Relaxed structures from a DFT study of Mg on Zn's site at the I1 stacking fault on (0001) in ZnO (P63mc)

They can include metastable forms and reference structures, such as a clean host or a free molecule. Learned potentials proposed many of the starting structures, and made any amorphous part.

A guest at one site (MgO108Zn107), relaxed in r2SCAN:
216
Lattice="9.7068 -5.6042 0 0 11.2085 0 -1.6178 0.934 23.4646" pbc="T T T"
O 4.853 -2.802 1.971
O 8.089 -2.802 1.971
O 0 0 1.97
O 3.235 0.001 1.971
O 6.47 0 1.97
O 1.618 2.801 1.971
O 4.852 2.801 1.971
O 8.088 2.802 1.971
O 0 5.604 1.971
O 3.235 5.604 1.97
O 6.471 5.604 1.971
O 1.618 8.406 1.971
Zn 6.471 -3.736 2.599
Zn 1.617 -0.934 2.599
Zn 4.853 -0.934 2.599
Zn 8.088 -0.934 2.599
Zn 0 1.868 2.599
Zn 3.235 1.868 2.602
Zn 6.471 1.868 2.599
Zn 1.618 4.67 2.599
Zn 4.853 4.67 2.599
Zn 8.089 4.67 2.599
Zn 0 7.472 2.599
Zn 3.235 7.471 2.599
O 6.471 -3.736 4.577
O 1.618 -0.934 4.577
O 4.853 -0.934 4.577
O 8.089 -0.934 4.577
O 0 1.868 4.577
O 3.235 1.868 4.579
O 6.471 1.868 4.577
O 1.618 4.67 4.577
O 4.853 4.67 4.577
O 8.089 4.67 4.577
O 0 7.472 4.577
O 3.235 7.472 4.577
Zn 4.853 -2.802 5.205
Zn 8.089 -2.802 5.205
Zn 0 0 5.206
Zn 3.235 -0.001 5.206
Zn 6.471 0 5.206
Zn 1.617 2.802 5.206
Zn 4.854 2.802 5.206
Zn 8.089 2.802 5.206
Zn 0 5.604 5.205
Zn 3.235 5.604 5.206
Zn 6.471 5.604 5.206
Zn 1.618 8.406 5.205
O 4.853 -2.803 7.183
O 8.089 -2.803 7.183
O 0 0 7.183
O 3.235 -0.001 7.184
O 6.471 0 7.184
O 1.617 2.802 7.184
O 4.853 2.802 7.184
O 8.089 2.802 7.184
O 0 5.604 7.183
O 3.235 5.604 7.183
O 6.471 5.604 7.184
O 1.618 8.406 7.183
Zn 6.471 -3.736 7.812
Zn 1.617 -0.935 7.812
Zn 4.853 -0.935 7.812
Zn 8.089 -0.935 7.812
Zn 0 1.868 7.812
Zn 3.235 1.868 7.813
Zn 6.471 1.868 7.812
Zn 1.617 4.67 7.813
Zn 4.853 4.67 7.812
Zn 8.089 4.67 7.812
Zn 0 7.472 7.812
Zn 3.235 7.472 7.812
O 6.471 -3.736 9.79
O 1.618 -0.935 9.79
O 4.853 -0.934 9.79
O 8.089 -0.934 9.79
O 0 1.868 9.79
O 3.235 1.868 9.79
O 6.471 1.868 9.79
O 1.618 4.67 9.79
O 4.853 4.67 9.79
O 8.089 4.67 9.79
O 0 7.471 9.79
O 3.236 7.471 9.79
Zn 4.853 -2.803 10.42
Zn 8.089 -2.802 10.421
Zn 0 0 10.421
Zn 3.235 0 10.421
Zn 6.471 0 10.42
Zn 1.618 2.802 10.421
Zn 4.853 2.802 10.421
Zn 8.089 2.802 10.42
Zn 0 5.603 10.421
Zn 3.235 5.603 10.421
Zn 6.471 5.604 10.419
Zn 1.618 8.406 10.419
O 4.853 -2.803 12.403
O 8.089 -2.802 12.403
O 0 0 12.404
O 3.234 0 12.404
O 6.471 0 12.402
O 1.617 2.802 12.403
O 4.852 2.802 12.404
O 8.089 2.802 12.402
O 0 5.603 12.404
O 3.235 5.603 12.404
O 6.471 5.604 12.402
O 1.617 8.405 12.402
Zn 8.089 -4.67 13.032
Zn 3.235 -1.869 13.032
Zn 6.471 -1.868 13.032
Zn 1.618 0.935 13.035
Zn 4.853 0.934 13.032
Zn 8.089 0.933 13.032
Zn 0.001 3.735 13.036
Zn 3.234 3.735 13.036
Zn 6.471 3.736 13.032
Zn 1.617 6.537 13.032
Zn 4.853 6.538 13.032
Zn 0 9.34 13.032
O 8.089 -4.671 15.01
O 3.235 -1.868 15.009
O 6.471 -1.868 15.009
O 1.617 0.936 15.013
O 4.853 0.934 15.01
O 8.089 0.933 15.009
O 0.001 3.735 15.014
O 3.233 3.735 15.014
O 6.47 3.736 15.009
O 1.617 6.538 15.01
O 4.853 6.538 15.009
O 0 9.34 15.009
Zn 4.853 -2.803 15.637
Zn 8.088 -2.803 15.639
Zn -0.001 -0.001 15.639
Zn 3.235 -0.001 15.639
Zn 6.471 0 15.638
Zn 4.853 2.802 15.639
Zn 8.089 2.802 15.637
Zn -0.001 5.604 15.639
Zn 3.235 5.604 15.639
Zn 6.471 5.604 15.638
Zn 1.617 8.406 15.638
Zn 1.617 2.802 15.651
O 4.853 -2.802 17.614
O 8.087 -2.802 17.616
O 3.236 -0.002 17.616
O 6.47 0 17.616
O 1.617 2.802 17.631
O 4.855 2.802 17.616
O 8.089 2.802 17.614
O -0.001 5.606 17.616
O 3.236 5.606 17.616
O 6.472 5.605 17.616
O 1.617 8.405 17.616
O -0.001 11.206 17.616
Zn 8.089 -4.67 18.247
Zn 6.469 -1.867 18.245
Zn 1.618 0.925 18.25
Zn 4.852 0.934 18.247
Zn 8.087 0.935 18.245
Zn -0.008 3.74 18.25
Zn 3.243 3.741 18.25
Zn 6.473 3.737 18.245
Zn 1.617 6.537 18.247
Zn 4.855 6.539 18.245
Zn 0 9.338 18.245
Zn 3.235 9.338 18.245
O 8.092 -4.668 20.224
O 6.468 -1.866 20.222
O 1.617 0.939 20.226
O 4.849 0.936 20.224
O 8.085 0.935 20.222
O 0.004 3.733 20.226
O 3.23 3.733 20.226
O 6.473 3.738 20.222
O 1.617 6.534 20.224
O 4.856 6.539 20.222
O 0 9.336 20.222
O 3.235 9.336 20.222
Zn 8.087 -2.795 20.849
Zn 3.23 -0.005 20.849
Mg 1.617 2.802 20.842
Zn 4.855 2.809 20.849
Zn -0.008 5.602 20.849
Zn 3.242 5.602 20.849
Zn 0.005 11.203 20.849
Zn 4.853 -2.802 20.854
Zn 6.467 0.002 20.852
Zn 8.089 2.802 20.854
Zn 6.475 5.606 20.852
Zn 1.617 8.401 20.852
O 4.853 -2.802 22.83
O 8.09 -2.801 22.828
O 0.001 0 22.828
O 3.234 0 22.828
O 6.471 0 22.829
O 1.618 2.802 22.811
O 4.852 2.803 22.828
O 8.089 2.802 22.83
O 0 5.603 22.828
O 3.236 5.603 22.828
O 6.471 5.604 22.829
O 1.618 8.406 22.829
Zn 3.235 -1.867 23.458
Zn 6.472 -1.868 23.458
Zn -1.617 0.934 23.456
Zn 1.618 0.941 23.459
Zn 4.852 0.934 23.456
Zn 0.006 3.733 23.46
Zn 3.23 3.733 23.46
Zn 6.47 3.736 23.458
Zn -1.617 6.537 23.458
Zn 1.618 6.537 23.456
Zn 4.852 6.537 23.458
Zn 0 9.341 23.458

A guest at one site (MgO108Zn107), relaxed in r2SCAN:
216
Lattice="9.7068 -5.6042 0 0 11.2085 0 -1.6178 0.934 23.4646" pbc="T T T"
O 4.853 -2.802 1.97
O 8.09 -2.803 1.97
O 0 0 1.953
O 3.234 -0.001 1.969
O 6.471 0 1.971
O 1.616 2.801 1.97
O 4.853 2.802 1.97
O 8.089 2.803 1.969
O 0 5.604 1.97
O 3.235 5.604 1.971
O 6.472 5.603 1.969
O 1.618 8.407 1.969
Zn 6.471 -3.737 2.597
Zn 1.612 -0.931 2.601
Zn 4.852 -0.934 2.599
Zn 8.089 -0.935 2.599
Zn 0 1.861 2.601
Zn 3.235 1.867 2.597
Zn 6.472 1.869 2.599
Zn 1.617 4.669 2.599
Zn 4.854 4.67 2.599
Zn 8.094 4.673 2.601
Zn 0 7.473 2.597
Zn 3.234 7.473 2.599
O 6.471 -3.737 4.575
O 1.617 -0.934 4.577
O 4.853 -0.934 4.577
O 8.089 -0.934 4.577
O 0 1.867 4.577
O 3.235 1.868 4.575
O 6.471 1.868 4.577
O 1.617 4.67 4.577
O 4.853 4.67 4.577
O 8.09 4.67 4.577
O 0 7.473 4.576
O 3.235 7.472 4.577
Zn 4.854 -2.803 5.205
Zn 8.089 -2.802 5.205
Zn 0 0 5.208
Zn 3.235 0 5.205
Zn 6.471 0 5.205
Zn 1.618 2.802 5.205
Zn 4.853 2.802 5.205
Zn 8.089 2.802 5.205
Zn 0 5.605 5.205
Zn 3.235 5.604 5.205
Zn 6.471 5.604 5.205
Zn 1.618 8.406 5.205
O 4.853 -2.802 7.183
O 8.089 -2.802 7.183
O 0 0 7.185
O 3.235 0 7.183
O 6.471 0 7.183
O 1.618 2.802 7.183
O 4.853 2.802 7.183
O 8.089 2.802 7.183
O 0 5.604 7.183
O 3.235 5.604 7.183
O 6.471 5.604 7.183
O 1.617 8.406 7.183
Zn 6.471 -3.736 7.812
Zn 1.618 -0.935 7.813
Zn 4.853 -0.934 7.812
Zn 8.089 -0.934 7.812
Zn 0 1.868 7.812
Zn 3.235 1.868 7.812
Zn 6.471 1.868 7.812
Zn 1.618 4.67 7.812
Zn 4.853 4.67 7.811
Zn 8.088 4.67 7.812
Zn 0 7.472 7.812
Zn 3.235 7.472 7.812
O 6.471 -3.736 9.789
O 1.618 -0.934 9.79
O 4.853 -0.934 9.789
O 8.089 -0.934 9.789
O 0 1.868 9.79
O 3.236 1.868 9.79
O 6.471 1.868 9.789
O 1.618 4.67 9.789
O 4.853 4.67 9.789
O 8.089 4.67 9.79
O 0 7.472 9.79
O 3.235 7.472 9.789
Zn 4.853 -2.802 10.42
Zn 8.089 -2.802 10.42
Zn 0 0 10.42
Zn 3.236 0 10.42
Zn 6.471 0 10.42
Zn 1.618 2.802 10.42
Zn 4.853 2.802 10.42
Zn 8.089 2.802 10.42
Zn 0 5.604 10.42
Zn 3.236 5.604 10.42
Zn 6.471 5.604 10.42
Zn 1.618 8.406 10.42
O 4.853 -2.802 12.403
O 8.089 -2.803 12.403
O 0 0 12.403
O 3.235 0 12.403
O 6.471 -0.001 12.402
O 1.617 2.802 12.403
O 4.853 2.802 12.403
O 8.089 2.802 12.403
O 0 5.604 12.403
O 3.236 5.604 12.402
O 6.471 5.604 12.403
O 1.617 8.406 12.403
Zn 8.089 -4.67 13.033
Zn 3.235 -1.868 13.032
Zn 6.471 -1.869 13.033
Zn 1.617 0.934 13.033
Zn 4.853 0.934 13.032
Zn 8.089 0.934 13.032
Zn -0.001 3.736 13.033
Zn 3.235 3.736 13.032
Zn 6.471 3.736 13.033
Zn 1.618 6.538 13.032
Zn 4.853 6.538 13.033
Zn 0 9.341 13.033
O 8.089 -4.671 15.01
O 3.236 -1.869 15.009
O 6.472 -1.869 15.01
O 1.617 0.933 15.01
O 4.853 0.934 15.009
O 8.089 0.934 15.009
O -0.001 3.735 15.01
O 3.235 3.736 15.009
O 6.471 3.737 15.01
O 1.617 6.538 15.009
O 4.854 6.537 15.01
O 0 9.341 15.011
Zn 4.853 -2.803 15.638
Zn 8.089 -2.803 15.642
Zn -0.001 0 15.642
Zn 3.235 0 15.638
Zn 6.471 0 15.638
Zn 1.617 2.802 15.638
Zn 4.853 2.802 15.638
Zn 8.089 2.802 15.638
Zn -0.001 5.604 15.638
Zn 3.235 5.604 15.638
Zn 6.472 5.604 15.642
Zn 1.617 8.406 15.638
O 4.853 -2.802 17.616
O 8.089 -2.804 17.619
O -0.002 0.001 17.619
O 3.235 0 17.616
O 6.471 0 17.615
O 1.617 2.802 17.616
O 4.853 2.802 17.615
O 8.089 2.802 17.616
O 0 5.604 17.615
O 3.236 5.604 17.615
O 6.473 5.605 17.619
O 1.618 8.406 17.615
Zn 3.235 -1.868 18.244
Zn 6.471 -1.868 18.245
Zn 1.618 0.934 18.245
Zn 4.853 0.934 18.243
Zn 8.089 0.934 18.244
Zn 0 3.736 18.245
Zn 3.235 3.736 18.244
Zn 6.471 3.736 18.245
Zn 1.618 6.538 18.243
Zn 4.853 6.538 18.245
Zn 0 9.34 18.245
Zn 8.089 -4.67 18.257
O 8.089 -4.67 20.237
O 3.236 -1.869 20.222
O 6.47 -1.867 20.222
O 1.619 0.934 20.222
O 4.853 0.934 20.22
O 8.089 0.935 20.222
O 0 3.738 20.222
O 3.234 3.735 20.222
O 6.47 3.734 20.222
O 1.617 6.538 20.22
O 4.851 6.538 20.222
O 0.001 9.338 20.222
Zn 4.854 -2.803 20.852
Zn 8.088 -2.794 20.855
Zn 0.007 -0.005 20.855
Zn 3.237 -0.001 20.85
Zn 6.471 0.002 20.85
Zn 1.617 2.802 20.852
Zn 4.851 2.801 20.85
Zn 8.089 2.803 20.852
Zn 0 5.606 20.85
Zn 3.233 5.603 20.85
Zn 6.463 5.599 20.855
Zn 1.619 8.405 20.85
O 4.857 -2.804 22.83
O 8.089 -2.808 22.832
O -0.005 0.003 22.832
O 3.238 -0.003 22.828
O 6.472 0.003 22.828
O 1.614 2.8 22.83
O 4.85 2.801 22.828
O 8.089 2.806 22.83
O -0.001 5.608 22.828
O 3.232 5.602 22.828
O 6.476 5.607 22.832
O 1.621 8.405 22.828
Mg 8.089 -4.67 23.448
Zn 3.239 -1.871 23.458
Zn 6.476 -1.863 23.454
Zn 1.619 0.927 23.454
Zn 4.853 0.934 23.459
Zn -0.006 3.741 23.454
Zn 3.231 3.734 23.458
Zn 6.464 3.738 23.454
Zn -1.618 6.543 23.458
Zn 1.617 6.538 23.459
Zn 4.851 6.531 23.454
Zn 0.007 9.342 23.454
